Relaxed crystal structures

Zr11Co4Al9 (Cmmm), relaxed in r2SCAN:
{"group": "Cmmm", "cell": {"a": 13.315, "b": 20.121, "c": 3.227}, "sites": [["Zr", "2a", 0, 0, 0], ["Zr", "4g", 0.3131, 0, 0], ["Zr", "4i", 0, 0.1586, 0], ["Zr", "4i", 0, 0.3766, 0], ["Zr", "8p", 0.2369, 0.1738, 0], ["Co", "8q", 0.1558, 0.3977, 0.5], ["Al", "2c", 0.5, 0, 0.5], ["Al", "8q", 0.1024, 0.2663, 0.5], ["Al", "8q", 0.1483, 0.0702, 0.5]]}

ZrCo4Al (F-43m), relaxed in r2SCAN:
{"group": "F-43m", "cell": {"a": 6.787}, "sites": [["Zr", "4a", 0, 0, 0], ["Co", "16e", 0.6252, 0.6252, 0.6252], ["Al", "4c", 0.25, 0.25, 0.25]]}

ZrCo4Al (F-43m), no spin, relaxed in r2SCAN:
{"group": "F-43m", "cell": {"a": 6.677}, "sites": [["Zr", "4a", 0, 0, 0], ["Co", "16e", 0.6233, 0.6233, 0.6233], ["Al", "4c", 0.25, 0.25, 0.25]]}

Zr2CoAl3 (R-3m), relaxed in r2SCAN:
{"group": "R-3m", "cell": {"a": 5.247, "c": 12.611}, "sites": [["Zr", "6c", 0, 0, 0.3733], ["Co", "3a", 0, 0, 0], ["Al", "9d", 0.5, 0, 0.5]]}

Zr2Co2Al (Immm), relaxed in r2SCAN:
{"group": "Immm", "cell": {"a": 4.034, "b": 5.246, "c": 7.515}, "sites": [["Zr", "4i", 0, 0, 0.2968], ["Co", "4g", 0, 0.2678, 0], ["Al", "2b", 0, 0.5, 0.5]]}

Zr3Co8Al (R3m), relaxed in r2SCAN:
{"group": "R3m", "cell": {"a": 4.852, "c": 23.8}, "sites": [["Zr", "3a", 0, 0, 0], ["Zr", "3a", 0, 0, 0.1272], ["Zr", "3a", 0, 0, 0.5087], ["Co", "3a", 0, 0, 0.3163], ["Co", "3a", 0, 0, 0.8163], ["Co", "9b", 0.1658, 0.8342, 0.9], ["Co", "9b", 0.167, 0.833, 0.3987], ["Al", "3a", 0, 0, 0.6314]]}
